Relaxed surfaces of Li2Pt2Ti2O9 (P-3c1)

Miller indices refer to the conventional cell with roughly a = 5.1 Å, c = 13.8 Å. A slab's termination, or an adsorbate's site, needn't be the most stable one. Unless it was free, the lattice is the bulk crystal's, which may come from another functional.

A (0001) slab (4 Li, 18 O, 4 Pt and 4 Ti atoms), relaxed in r2SCAN with the first 11 atoms held:
30
Lattice="5.1054 0 0 -2.5527 4.4214 0 0 0 27.8257" pbc="T T F"
Pt 2.553 1.474 11.461
Pt 0 2.948 11.784
O 1.805 0.154 12.766
O 4.07 1.486 12.766
O 1.784 2.782 12.766
Li 0 0 13.549
Ti 2.553 1.474 14.277
O 3.34 0 15.086
O 0.883 1.529 15.086
O -1.67 2.892 15.086
Ti 0 2.948 15.895
Ti 2.553 1.474 7.653
O -0.827 1.538 8.122
O 1.634 2.936 8.122
O -0.807 4.368 8.122
Ti 0 2.948 9.038
Li 0 0 9.613
O 0.774 1.633 10.454
O -1.526 2.934 10.454
O 0.751 4.276 10.454
Li 0 0 16.679
O -0.814 1.622 17.357
O 1.555 2.906 17.357
O -0.741 4.315 17.357
Pt 2.553 1.474 18.456
Pt 0 2.948 18.633
O 3.301 0.062 19.605
O 0.956 1.531 19.605
O 3.401 2.828 19.605
Li 0 0 20.118

A (11-23) slab (20 Li, 90 O, 20 Pt and 20 Ti atoms), relaxed in r2SCAN:
150
Lattice="8.8429 0 0 4.4214 15.8301 0 0 0 25.7146" pbc="T T F"
O 4.901 0.827 7.176
O 8.704 8.032 7.363
Pt 7.85 15.719 7.402
Li 5.608 4.302 7.552
O 5.827 8.518 7.768
O 7.067 3.139 7.922
Pt 7.159 7.079 7.903
O 7.312 13.975 7.964
O 1.674 0.206 8.087
Li 8.785 1.962 8.087
O 8.647 5.802 8.063
Pt 10.094 7.087 8.25
O 10.564 13.736 8.2
O 4.295 13.928 8.247
O 4.363 3.103 8.305
O 1.411 3.247 8.347
O 2.629 8.548 8.286
O 4.365 11.121 8.317
Li 4.206 7.397 8.394
Ti 5.984 1.964 8.538
O 5.881 5.839 8.544
Ti 11.729 12.308 8.545
Li 8.841 12.774 8.479
O 7.296 0.622 8.559
O 10.397 11.083 8.646
O 2.815 5.814 8.714
Ti 5.764 10.081 8.685
O 7.327 11.002 8.703
Ti 2.837 3.594 9.212
Pt 5.926 14.465 9.298
Li 8.836 4.312 9.443
Pt 11.787 14.733 9.463
Ti 10.673 9.52 9.638
O 10.293 7.513 10.237
O 4.529 7.393 10.417
O 11.84 12.83 10.353
O 2.834 2.069 10.451
O 5.89 2.08 10.479
Pt 5.857 5.901 10.532
Ti 7.675 10.996 10.53
O 8.69 12.72 10.502
O 5.97 12.836 10.505
O 8.814 2.169 10.593
O 7.146 7.421 10.635
O 8.97 9.811 10.648
O 5.986 9.934 10.592
O 4.59 15.317 10.562
O 4.238 4.693 10.69
Pt 2.891 6.147 10.67
O 7.186 15.217 10.685
Li 4.299 0.668 10.773
O 1.585 4.655 10.765
Ti 1.406 1.082 10.949
O 7.316 4.536 10.942
O 3.042 9.965 10.871
O 10.309 15.1 10.918
Li 4.488 11.704 10.973
Li 8.835 7.759 11.542
Ti 7.278 2.519 11.559
Pt 10.318 13.236 11.657
Ti 5.968 8.296 11.773
Pt 7.33 13.505 11.774
Li 4.407 3.189 11.913
O 5.868 6.329 12.509
O 7.369 11.609 12.512
Li 4.35 15.001 12.502
O 7.293 0.995 12.7
O 2.802 6.171 12.719
O 9.005 6.169 12.721
Ti 2.992 9.752 12.747
O 1.5 0.885 12.759
O 4.396 0.96 12.769
Pt 1.471 4.677 12.794
O 4.296 11.484 12.835
O 10.486 11.512 12.757
Pt 7.372 4.979 12.92
O 4.446 8.696 12.946
O 8.968 14.001 12.88
O 6.04 3.484 12.995
O 8.681 3.486 12.994
O 10.393 8.661 13.014
O 7.343 8.77 12.956
O 11.621 13.973 12.958
Ti 10.273 15.734 12.968
O 2.975 3.326 13.206
Li 8.915 10.485 13.212
O 5.896 13.876 13.203
Li 4.436 6.466 13.802
Ti 2.874 1.36 13.942
Pt 5.935 11.98 13.941
Pt 11.789 12.25 14.058
Li 8.851 1.896 14.173
Ti 10.408 7.137 14.155
Li 8.776 13.781 14.741
O 1.527 5.12 14.772
Ti 7.437 8.574 14.766
O 2.955 10.386 14.797
O 10.222 15.52 14.843
O 7.258 5.001 14.95
Li 4.544 8.987 14.941
Pt 5.952 3.509 15.045
O 4.605 4.962 15.024
O 6.078 10.269 15.03
O 1.697 2.235 15.08
O 8.872 7.487 15.121
O 7.278 15.551 15.122
O 13.138 15.675 15.066
Pt 2.986 3.754 15.183
O 2.953 7.575 15.236
O 8.674 10.168 15.153
O 7.295 12.649 15.21
O 4.574 12.766 15.213
Ti 5.589 14.489 15.185
O 4.314 2.262 15.298
O 6.009 7.586 15.263
O 10.267 12.655 15.362
O 7.392 2.143 15.477
Ti 7.013 0.136 16.076
Li 8.85 5.343 16.272
Pt 10.32 10.752 16.251
Pt 7.338 11.02 16.417
Ti 6.006 6.061 16.503
O 6.028 3.842 17.001
O 5.938 14.484 17.012
Ti 7.501 15.404 17.029
O 11.71 14.402 17.069
O 2.962 3.817 17.171
Ti 2.859 7.691 17.177
O 10.39 9.034 17.156
Li 4.424 12.711 17.236
Ti 10.378 13.178 17.17
Li 4.637 2.259 17.321
O 6.214 1.107 17.429
O 7.432 6.408 17.368
O 4.48 6.553 17.41
O 8.899 14.364 17.398
Pt 7.592 2.569 17.465
O 8.97 11.558 17.467
O 11.543 11.75 17.515
Li 8.901 7.694 17.628
O 7.169 9.45 17.628
O 9.039 3.854 17.652
Pt 1.684 2.576 17.812
O 10.619 6.516 17.792
O 5.953 11.51 17.75
O 3.016 1.137 17.947
Li 3.235 5.354 18.163
Pt 5.414 9.767 18.313
O 8.982 1.624 18.352
O 3.942 8.829 18.538

A (10-15) slab (20 Li, 90 O, 20 Pt and 20 Ti atoms), relaxed in r2SCAN with the first 69 atoms held:
150
Lattice="5.1054 0 0 2.5527 26.0896 0 0 0 28.3805" pbc="T T F"
O 4.07 20.395 11.639
O 4.357 2.873 11.745
Pt 5.105 4.774 11.714
O 1.67 11.647 11.684
Ti 2.553 10.016 11.752
Li 5.105 8.38 11.917
O 3.322 15.564 11.967
O 5.892 24.114 12.046
O 0.769 6.575 12.125
Li 2.553 13.759 12.175
Ti 5.105 12.124 12.34
O 6.91 19.266 12.346
O 4.223 10.492 12.408
Pt 2.553 17.365 12.378
O 1.517 1.744 12.453
O 3.588 5.477 12.813
O 5.854 14.045 12.919
Pt 5.105 15.945 12.887
Ti 2.553 21.187 12.926
O 3.436 22.819 12.858
O 4.336 0.646 13.141
Li 5.105 19.551 13.091
O 1.766 9.196 13.22
O 4.336 17.747 13.299
Li 2.553 24.931 13.349
O 0.748 4.348 13.52
Ti 5.105 23.295 13.514
Pt 5.105 2.447 13.552
O 3.588 12.916 13.627
O 5.988 21.664 13.582
O 4.223 7.901 14.032
O 6.623 16.649 13.987
Pt 2.553 1.027 14.061
Ti 5.105 6.269 14.1
O 4.357 25.216 14.093
Li 2.553 4.633 14.265
O 5.875 11.818 14.315
O 3.34 20.368 14.394
O 3.322 2.829 14.473
Li 5.105 10.013 14.523
Ti 2.553 8.377 14.688
Pt 5.105 13.619 14.726
O 4.357 15.52 14.694
O 1.67 6.746 14.756
O 6.623 24.087 14.801
O 1.035 1.731 15.161
Pt 2.553 12.199 15.235
O 5.988 19.072 15.206
O 3.301 10.298 15.267
Ti 5.105 17.441 15.274
Li 2.553 15.805 15.439
O 4.336 22.989 15.489
O 4.318 5.45 15.568
O 1.784 14 15.647
Li 5.105 21.184 15.697
O 3.301 0.602 15.868
O 3.436 17.917 15.93
Ti 2.553 19.549 15.862
Pt 5.105 24.791 15.9
O 1.035 9.169 15.975
O 4.07 12.902 16.335
Ti 2.553 2.523 16.448
O 1.67 4.154 16.38
O 6.91 21.47 16.441
Pt 2.553 23.37 16.409
Li 5.105 0.887 16.613
O 3.322 8.071 16.663
O 5.892 16.621 16.742
O 3.322 25.172 16.821
O 4.099 5.917 7.239
O 1.646 4.218 7.851
Li 5.427 7.087 7.909
O 1.417 9.291 7.88
O 4.228 8.513 8.347
Ti 3.218 5.148 8.412
Pt 4.974 10.29 8.481
O 5.511 12.255 8.628
O 4.123 3.495 8.783
O 3.485 20.715 9.008
Ti 0.733 3.453 9.144
O 4.027 15.252 9.102
O 1.989 6.76 9.246
Pt 2.573 8.719 9.316
Ti 5.098 13.73 9.505
O 3.297 10.562 9.586
Li 2.046 11.896 9.648
O 5.915 19.565 9.607
O 1.024 1.736 9.81
O 4.611 23.343 9.824
Pt 5.092 21.353 9.937
O 1.633 14.38 10.013
O 4.196 5.681 10.131
Ti 2.742 15.854 10.17
O 3.62 0.264 10.31
O 3.214 17.783 10.488
Pt 2.531 19.866 10.5
O 1.216 9.249 10.639
Li 5.085 18.247 10.558
O 1.698 4.363 10.684
Ti 5.05 24.884 10.651
O 6.92 21.632 10.931
Li 2.848 23.3 10.898
O 4.257 13.058 10.959
Ti 5.114 0.931 11.112
Li 2.561 2.599 11.119
Pt 2.572 6.24 11.114
O 3.393 8.096 11.1
O 6.1 16.724 11.281
O 3.409 25.34 11.274
Li 2.537 6.171 16.883
Ti 5.032 4.666 17.018
Li 5.11 11.374 16.996
O 4.239 2.937 17.099
Pt 2.576 9.792 17.114
O 1.858 11.854 17.138
O 4.161 20.271 17.19
Ti 2.29 13.757 17.464
O 6.123 24.057 17.49
O 3.395 15.266 17.604
Pt 5.145 8.36 17.729
O 0.836 6.429 17.763
O 6.937 19.163 17.829
O 1.698 1.699 17.887
O 4.299 10.137 18.027
Li 2.841 17.625 17.969
O 3.684 5.335 18.155
Ti 4.999 15.94 18.156
O 3.307 22.893 18.23
Pt 2.591 20.979 18.253
O 6.116 14.407 18.51
O 1.647 9.005 18.673
O 4.207 0.514 18.77
Li 5.086 2.309 18.776
Pt 5.14 19.563 18.825
O 4.565 17.476 18.9
Ti 2.475 24.8 18.949
Li 5.257 23.15 19.109
O 5.992 21.274 19.163
Ti 2.539 0.877 19.32
O 0.716 4.012 19.385
O 4.376 7.695 19.421
Pt 5.024 5.825 19.492
O 4.078 25.539 19.68
Li 2.492 7.673 19.758
O 3.558 20.189 19.785
O 6.67 24.089 20.135
O 2.673 2.384 20.435
Pt 2.37 4.251 20.448
O 1.567 6.072 20.487
O 3.846 5.278 20.934

A (01-14) slab (16 Li, 72 O, 16 Pt and 16 Ti atoms), relaxed in r2SCAN:
120
Lattice="5.1054 0 0 0 22.4662 0 0 0 25.3006" pbc="T T F"
O 3.568 4.806 7.579
O 4.495 7.965 7.604
O 1.538 16.039 7.579
O 0.611 19.198 7.604
O 4.212 1.186 7.695
O 0.893 12.419 7.695
Li 5.002 2.981 7.757
Li 0.104 14.214 7.757
O 0.934 4.662 7.885
O 4.172 15.895 7.885
Pt 4.8 6.177 7.995
Pt 0.305 17.41 7.995
Ti 2.844 0.579 8.44
Ti 2.262 11.812 8.44
O 1.757 2.144 8.493
O 3.348 13.377 8.493
O 1.709 9.771 8.596
O 3.396 21.004 8.596
Ti 2.342 3.901 8.769
Ti 2.763 15.134 8.769
Pt 5.085 8.918 9.26
O 4.05 10.679 9.33
Pt 0.02 20.151 9.26
O 1.056 21.912 9.33
O 0.826 7.109 9.42
O 4.28 18.342 9.42
O 4.157 3.372 9.613
O 0.949 14.605 9.613
Li 0.149 1.143 9.748
Li 4.957 12.376 9.748
O 3.384 0.583 10.302
O 3.542 8.179 10.324
O 1.722 11.816 10.302
O 1.564 19.412 10.324
O 1.683 4.487 10.417
Li 2.451 6.478 10.409
Pt 2.528 9.957 10.42
O 3.423 15.72 10.417
Li 2.655 17.711 10.409
Pt 2.578 21.191 10.42
Ti 5.06 3.974 11.011
Ti 0.046 15.207 11.011
O 0.735 9.244 11.121
O 4.371 20.477 11.121
O 4.275 5.677 11.274
O 0.83 16.911 11.274
O 0.774 2.011 11.416
O 4.331 13.244 11.416
Ti 5.028 7.329 11.552
Ti 0.078 18.562 11.552
Pt 2.559 1.254 12.066
Pt 2.546 12.487 12.066
O 3.575 3.022 12.24
O 1.623 6.841 12.225
O 3.273 10.627 12.214
O 1.53 14.256 12.24
O 3.482 18.074 12.225
O 1.833 21.86 12.214
Li 2.51 4.599 12.569
Li 2.595 15.832 12.569
Li 5.063 10.114 12.731
Li 0.043 21.347 12.731
O 4.083 0.458 13.06
O 0.72 4.087 13.086
O 4.176 7.873 13.076
O 1.023 11.691 13.06
O 4.385 15.32 13.086
O 0.929 19.106 13.076
Pt 5.099 2.227 13.235
Pt 0.007 13.46 13.235
Ti 2.475 7.385 13.749
Ti 2.63 18.618 13.749
O 1.779 1.469 13.884
O 3.327 12.702 13.884
O 1.722 9.036 14.027
O 3.383 20.269 14.027
O 3.288 5.47 14.179
O 1.818 16.703 14.179
Ti 2.507 10.74 14.289
Ti 2.598 21.973 14.289
Pt 5.08 4.756 14.88
Li 5.003 8.236 14.892
O 4.235 10.226 14.883
Pt 0.025 15.989 14.88
Li 0.102 19.469 14.892
O 0.87 21.459 14.883
O 4.274 2.898 14.998
O 0.989 6.535 14.977
O 0.831 14.131 14.998
O 4.116 17.768 14.977
Li 2.404 2.337 15.552
Li 2.701 13.57 15.552
O 3.501 0.108 15.687
O 1.604 11.341 15.687
O 3.378 7.605 15.88
O 1.727 18.838 15.88
O 1.497 4.035 15.97
Pt 2.532 5.796 16.041
O 3.608 15.268 15.97
Pt 2.573 17.029 16.041
Ti 4.895 10.813 16.531
Ti 0.21 22.046 16.531
O 4.262 4.943 16.704
O 0.843 16.176 16.704
O 0.795 1.336 16.808
O 4.31 12.569 16.808
Ti 4.815 2.902 16.861
Ti 0.291 14.135 16.861
Pt 2.248 8.537 17.306
Pt 2.858 19.77 17.306
O 3.486 10.052 17.415
O 1.619 21.285 17.415
Li 2.656 0.5 17.544
Li 2.449 11.733 17.544
O 3.446 2.295 17.606
O 1.66 13.528 17.606
O 1.942 6.749 17.697
O 1.015 9.908 17.721
O 3.163 17.982 17.697
O 4.091 21.141 17.721

A (11-23) slab (20 Li, 90 O, 20 Pt and 20 Ti atoms), relaxed in r2SCAN:
150
Lattice="8.8429 0 0 4.4214 15.8301 0 0 0 26.0266" pbc="T T F"
O 8.69 3.172 7.562
O 10.324 8.357 7.626
Li 4.517 0.078 7.824
O 5.813 3.626 8.016
O 8.65 0.899 8.145
Pt 7.168 2.174 8.093
Li 8.731 7.253 8.144
Li 4.456 12.74 8.178
O 7.628 9.083 8.291
O 11.619 13.814 8.32
Pt 1.26 2.179 8.371
O 2.614 3.651 8.421
O 4.197 9.034 8.405
Pt 9.41 9.969 8.375
O 11.066 11.208 8.402
O 8.71 14.224 8.412
O 4.311 6.253 8.46
O 5.756 14.151 8.498
Ti 2.873 7.472 8.594
O 5.871 0.963 8.739
Li 4.217 2.656 8.675
O 8.675 11.622 8.699
O 2.87 0.895 8.794
O 7.335 6.023 8.827
Ti 5.725 5.196 8.894
O 10.397 6.173 8.886
Ti 10.149 13.1 8.854
O 5.744 11.389 8.952
Li 12.943 15.054 9.224
Ti 7.124 14.528 9.419
Pt 6.009 9.51 9.452
Pt 2.861 9.864 9.688
Ti 1.832 4.618 9.805
O 1.461 2.566 10.36
O 2.96 7.941 10.481
O 4.516 2.467 10.594
O 6.104 7.811 10.56
O 7.265 13.072 10.648
Pt 5.874 1.022 10.731
Ti 7.695 6.066 10.689
O 8.728 7.755 10.699
O 4.568 10.074 10.735
Ti 5.826 11.958 10.743
O 4.297 12.971 10.734
O 10.248 13.082 10.716
Pt 2.908 1.22 10.79
O 8.979 4.861 10.83
O 6.014 5.023 10.775
O 7.229 10.243 10.837
Li 8.711 11.566 10.833
O 7.175 2.524 10.869
O 6.003 15.562 10.882
O 8.689 15.628 10.859
O 3.092 5.029 11.001
Li 4.48 6.871 11.091
O 11.729 15.462 11.146
O 10.32 10.203 11.174
Li 8.886 2.825 11.683
Pt 10.322 8.302 11.843
Ti 11.733 13.43 11.779
Pt 7.352 8.545 11.932
Li 8.831 14.068 12.046
Ti 6.122 3.43 12.111
O 5.898 1.43 12.712
O 7.375 6.671 12.684
Li 4.382 10.158 12.697
O 2.814 1.194 12.813
O 5.883 11.679 12.763
O 9.018 1.236 12.892
Ti 3.044 4.795 12.858
O 4.305 6.568 12.941
O 10.48 6.56 12.881
O 8.777 11.836 12.899
O 11.668 11.925 12.906
Pt 5.894 15.547 12.914
Pt 7.37 0.059 13.112
O 1.596 3.681 13.12
O 4.487 3.77 13.127
O 2.784 9.046 13.145
O 8.959 9.038 13.085
O 4.246 14.37 13.135
Ti 10.221 10.811 13.169
O 10.45 14.412 13.213
O 7.381 3.927 13.264
Li 8.883 5.448 13.33
O 5.889 8.935 13.343
O 7.367 14.176 13.315
Ti 7.142 12.176 13.915
Li 4.433 1.538 13.98
Pt 5.912 7.061 14.095
Ti 1.532 2.176 14.248
Pt 2.943 7.304 14.184
Li 4.379 12.781 14.344
O 1.535 0.144 14.88
O 2.944 5.403 14.852
Li 8.785 8.735 14.935
O 10.172 10.577 15.026
O 7.262 0.045 15.145
Li 4.554 4.04 15.193
O 6.036 5.363 15.19
O 4.285 10.745 15.196
O 6.089 13.083 15.158
Pt 10.356 14.386 15.236
O 8.997 15.808 15.168
O 3.016 2.524 15.311
O 8.967 2.635 15.293
Ti 7.438 3.648 15.283
O 8.697 5.532 15.291
O 4.537 7.851 15.327
Ti 5.569 9.54 15.338
O 7.25 10.583 15.252
Pt 7.39 14.584 15.295
O 5.999 2.534 15.378
O 8.748 13.139 15.432
O 10.304 7.666 15.546
O 7.16 7.795 15.466
O 11.803 13.041 15.666
Ti 11.432 10.989 16.221
Pt 10.404 5.742 16.339
Ti 6.14 1.078 16.607
Pt 7.256 6.096 16.575
Li 0.322 0.552 16.803
O 7.52 4.217 17.075
O 2.867 9.433 17.14
Ti 7.539 10.41 17.133
Ti 3.115 2.507 17.172
O 5.929 9.584 17.2
O 10.394 14.711 17.233
O 4.589 3.984 17.328
O 7.394 14.643 17.287
Ti 10.391 8.135 17.432
Li 9.048 12.95 17.351
O 7.509 1.456 17.529
O 4.555 1.382 17.615
O 2.198 4.398 17.624
O 9.067 6.572 17.622
O 8.953 9.353 17.566
O 10.65 11.955 17.606
O 1.646 1.792 17.707
Pt 3.855 5.637 17.651
O 5.636 6.523 17.735
Pt 12.004 13.427 17.655
Li 8.809 2.866 17.849
Li 4.533 8.353 17.883
Pt 6.096 13.432 17.934
O 4.614 14.707 17.881
O 7.451 11.98 18.01
Li 8.748 15.528 18.203
O 2.94 7.249 18.401
O 4.574 12.434 18.464

A (11-23) slab (20 Li, 90 O, 20 Pt and 20 Ti atoms), relaxed in r2SCAN:
150
Lattice="8.8429 0 0 4.4214 15.8301 0 0 0 26.0266" pbc="T T F"
O 8.701 3.186 7.552
O 10.364 8.346 7.605
Li 4.511 0.07 7.838
O 5.801 3.623 8.006
Pt 7.164 2.188 8.08
O 8.627 0.91 8.199
Li 8.747 7.25 8.17
Li 4.437 12.722 8.192
O 7.665 9.072 8.317
Pt 9.436 9.966 8.344
O 11.59 13.795 8.312
Pt 1.254 2.186 8.377
O 2.611 3.648 8.43
O 4.316 6.249 8.446
O 4.211 9.041 8.403
O 11.067 11.203 8.382
O 8.68 14.214 8.418
O 5.726 14.149 8.5
Ti 2.87 7.462 8.589
O 5.852 0.977 8.736
Li 4.217 2.641 8.674
O 2.86 0.891 8.803
O 7.336 6.012 8.825
O 8.681 11.599 8.787
Ti 5.721 5.192 8.889
O 10.399 6.167 8.896
O 5.762 11.391 8.947
Ti 10.116 13.086 8.857
Li 12.899 15.039 9.194
Pt 6.01 9.514 9.446
Ti 7.092 14.534 9.42
Pt 2.869 9.868 9.678
Ti 1.828 4.614 9.817
O 1.462 2.556 10.368
O 2.96 7.945 10.474
O 4.513 2.469 10.6
O 6.113 7.799 10.555
Pt 5.87 1.026 10.729
Ti 7.688 6.066 10.686
O 8.73 7.751 10.7
O 4.576 10.069 10.732
O 4.284 12.955 10.726
O 7.238 13.095 10.67
O 10.24 13.086 10.719
Pt 2.91 1.218 10.798
O 8.974 4.858 10.834
O 6.011 5.018 10.773
O 7.218 10.241 10.844
Li 8.703 11.553 10.826
Ti 5.827 11.959 10.753
O 7.171 2.524 10.86
O 5.999 15.568 10.89
O 8.694 15.631 10.862
O 3.091 5.03 11.007
Li 4.483 6.884 11.096
O 11.724 15.464 11.141
O 10.325 10.2 11.168
Li 8.881 2.825 11.684
Pt 10.324 8.301 11.839
Ti 11.727 13.426 11.774
Pt 7.352 8.541 11.931
Li 8.821 14.056 12.037
Ti 6.12 3.432 12.109
O 5.902 1.431 12.71
O 7.374 6.67 12.685
Li 4.386 10.154 12.701
O 2.817 1.194 12.82
O 5.879 11.682 12.768
O 9.017 1.238 12.899
Ti 3.045 4.798 12.864
O 4.303 6.57 12.944
O 10.479 6.56 12.884
O 8.772 11.832 12.896
O 11.663 11.927 12.907
Pt 5.893 15.548 12.92
Pt 7.371 0.058 13.107
O 1.601 3.679 13.12
O 4.492 3.774 13.13
O 2.785 9.046 13.143
O 8.962 9.036 13.083
O 4.247 14.368 13.128
Ti 10.219 10.808 13.162
O 10.448 14.412 13.207
O 7.386 3.924 13.259
Li 8.878 5.452 13.326
O 5.89 8.936 13.341
O 7.362 14.175 13.316
Ti 7.145 12.174 13.918
Li 4.443 1.55 13.99
Pt 5.912 7.065 14.096
Pt 2.94 7.305 14.187
Ti 1.537 2.18 14.253
Li 4.383 12.781 14.342
O 1.54 0.142 14.886
O 2.939 5.406 14.859
Li 8.782 8.722 14.931
O 10.173 10.576 15.019
O 7.265 0.038 15.137
Li 4.562 4.053 15.201
O 6.046 5.365 15.183
O 4.29 10.748 15.192
O 6.094 13.082 15.166
Pt 10.354 14.388 15.228
O 8.992 15.805 15.165
O 3.025 2.52 15.308
O 8.981 2.651 15.301
Ti 7.437 3.647 15.274
O 8.689 5.537 15.294
O 4.534 7.856 15.327
Ti 5.576 9.54 15.341
O 7.254 10.588 15.253
Pt 7.394 14.58 15.298
O 6.026 2.511 15.357
O 8.751 13.137 15.427
O 7.151 7.807 15.471
O 10.304 7.661 15.553
O 11.802 13.051 15.659
Ti 11.436 10.992 16.21
Pt 10.396 5.738 16.349
Ti 6.172 1.072 16.606
Pt 7.254 6.093 16.581
Li 0.366 0.567 16.832
O 7.502 4.215 17.08
O 2.865 9.44 17.13
Ti 7.543 10.414 17.137
Ti 3.148 2.52 17.17
O 4.583 4.007 17.24
O 5.929 9.594 17.202
O 10.404 14.715 17.223
O 7.413 14.629 17.291
Ti 10.394 8.144 17.438
Li 9.047 12.965 17.352
O 7.538 1.457 17.526
O 4.584 1.392 17.609
O 2.197 4.403 17.645
O 9.053 6.565 17.624
O 8.948 9.357 17.58
O 10.654 11.958 17.597
Pt 12.01 13.421 17.649
O 1.675 1.811 17.715
Pt 3.828 5.64 17.682
O 5.6 6.534 17.71
Li 8.828 2.884 17.835
O 4.638 14.696 17.827
Li 4.517 8.356 17.857
Pt 6.1 13.419 17.947
O 7.464 11.983 18.021
Li 8.753 15.536 18.189
O 2.9 7.26 18.422
O 4.564 12.42 18.474

A (10-14) slab (16 Li, 72 O, 16 Pt and 16 Ti atoms), relaxed in r2SCAN with the first 54 atoms held:
120
Lattice="5.1054 0 0 0 22.4662 0 0 0 25.6064" pbc="T T F"
O 3.322 1.377 10.892
O 1.805 5.098 10.882
O 1.784 12.61 10.892
O 3.301 16.331 10.882
O 3.436 8.685 11.02
O 1.67 19.918 11.02
Pt 2.553 3.211 11.112
Pt 2.553 14.444 11.112
Ti 2.553 7.069 11.258
Li 2.553 10.837 11.287
Ti 2.553 18.302 11.258
Li 2.553 22.07 11.287
Li 0 5.46 11.593
Ti 0 9.227 11.622
Li 0 16.693 11.593
Ti 0 20.46 11.622
Pt 0 1.852 11.767
Pt 0 13.085 11.767
O 0.883 7.612 11.86
O 4.223 18.845 11.86
O 4.336 3.686 11.988
O 4.357 11.198 11.998
O 0.769 14.919 11.988
O 0.748 22.431 11.998
O 1.517 2.666 12.787
O 3.34 6.408 12.803
O 1.517 10.149 12.819
O 3.588 13.899 12.787
O 1.766 17.641 12.803
O 3.588 21.382 12.819
O 4.357 1.618 13.609
O 4.336 9.129 13.618
O 0.748 12.851 13.609
O 0.769 20.362 13.618
O 0.883 5.204 13.746
O 4.223 16.437 13.746
Pt 0 10.964 13.839
Pt 0 22.197 13.839
Ti 0 3.589 13.984
Li 0 7.356 14.014
Ti 0 14.822 13.984
Li 0 18.589 14.014
Li 2.553 1.979 14.319
Ti 2.553 5.746 14.349
Li 2.553 13.212 14.319
Ti 2.553 16.979 14.349
Pt 2.553 9.604 14.494
Pt 2.553 20.838 14.494
O 3.436 4.131 14.587
O 1.67 15.364 14.587
O 1.784 0.206 14.715
O 1.805 7.717 14.724
O 3.322 11.439 14.715
O 3.301 18.95 14.724
O 3.571 6.06 7.427
O 1.526 2.09 7.493
O 1.3 17.186 7.503
O 0.056 20.111 7.704
Pt 4.918 18.236 7.927
O 4.137 16.375 8.046
O 4.023 0.65 8.085
O 4.648 8.87 8.079
O 1.076 11.939 8.097
O 0.891 5.026 8.159
Pt 0.055 6.768 8.327
Li 0.145 3.188 8.437
Ti 5.06 21.762 8.596
Ti 2.446 1.521 8.744
Ti 5.074 10.473 8.669
Li 2.922 8.718 8.944
Pt 2.601 5.406 9.03
Pt 2.462 16.741 8.981
O 3.23 18.535 9.03
O 3.464 11.233 9.094
Ti 2.339 12.716 9.072
O 1.619 22.187 9.11
O 3.303 3.492 9.242
O 1.833 14.679 9.221
O 1.85 7.261 9.267
Li 5.059 15.368 9.338
Li 2.489 20.417 9.263
O 4.178 6.211 10.006
O 1.016 2.412 10.107
O 4.107 13.71 10.085
O 4.217 21.076 10.112
O 0.871 9.997 10.171
O 1.093 17.33 10.253
O 4.012 6.719 15.354
O 4.235 14.051 15.435
O 0.888 2.973 15.494
O 0.998 10.339 15.522
O 4.089 21.636 15.5
O 0.927 17.838 15.6
Li 2.616 3.632 16.343
Li 0.046 8.681 16.269
O 3.255 16.788 16.339
O 3.272 9.37 16.386
O 1.802 20.556 16.365
O 3.487 1.862 16.496
Ti 2.767 11.333 16.534
O 1.642 12.815 16.512
O 1.876 5.514 16.577
Pt 2.643 7.307 16.625
Pt 2.505 18.643 16.576
Li 2.183 15.331 16.663
Ti 2.659 0.062 16.862
Ti 0.031 13.576 16.937
Ti 0.046 2.286 17.011
Li 4.96 20.861 17.169
Pt 5.051 17.28 17.279
O 4.215 19.023 17.447
O 1.082 0.933 17.521
O 4.029 12.109 17.509
O 0.457 15.179 17.527
O 0.969 7.673 17.561
Pt 0.187 5.812 17.679
O 5.049 3.938 17.902
O 3.806 6.863 18.103
O 3.579 21.958 18.113
O 1.535 17.989 18.179
